Relaxed point defects in HfSi (Pnma)

Each is one defect in a periodic cell, named by the atoms that it adds and removes. Nearby atoms may have rearranged, and its site needn't be the most stable one. Unless it was free, the lattice is the bulk crystal's, which may come from another functional.

Na in place of one Hf atom (Hf23NaSi24), relaxed in r2SCAN:
48
Lattice="6.8684 -3.7717 -5.2262 13.7368 -7.5434 0 -6.8684 -7.5434 0" pbc="T T T"
Hf 8.062 -14.141 -4.58
Hf 14.957 -14.142 -4.563
Na 1.188 -10.37 -4.61
Hf 8.074 -10.373 -4.562
Hf 14.952 -10.364 -4.562
Hf 8.088 -6.593 -4.554
Si 10.009 -16.012 -4.498
Si 3.159 -12.257 -4.514
Si 10.011 -12.26 -4.501
Si 16.882 -12.254 -4.494
Si 3.157 -8.481 -4.517
Si 10.016 -8.487 -4.496
Hf 11.516 -14.125 -3.259
Si 6.579 -12.259 -3.347
Si 13.457 -12.249 -3.33
Hf 4.669 -10.371 -3.252
Hf 11.513 -10.372 -3.253
Si -0.288 -8.483 -3.332
Si 6.585 -8.483 -3.326
Si 13.446 -8.487 -3.349
Hf 4.65 -6.599 -3.254
Hf 11.52 -6.611 -3.276
Si 6.577 -4.707 -3.326
Hf 4.615 -2.819 -3.257
Hf 9.116 -16.026 -1.965
Hf 2.229 -12.263 -1.951
Hf 9.117 -12.257 -1.966
Hf 2.233 -8.48 -1.953
Si 7.144 -14.142 -1.94
Si 0.297 -10.37 -1.881
Si 7.173 -10.378 -1.875
Si 14.045 -10.362 -1.869
Hf 9.102 -8.491 -1.947
Si 0.301 -6.598 -1.887
Si 7.16 -6.599 -1.884
Hf 2.234 -4.707 -1.95
Hf 5.64 -12.252 -0.667
Si 3.73 -10.368 -0.733
Si 10.609 -10.372 -0.708
Hf -1.19 -8.487 -0.654
Hf 5.665 -8.489 -0.651
Hf 12.514 -8.484 -0.66
Si -3.121 -6.594 -0.731
Si 3.726 -6.605 -0.719
Si 10.596 -6.596 -0.72
Hf -1.178 -4.703 -0.651
Hf 5.657 -4.716 -0.652
Si 3.739 -2.825 -0.714
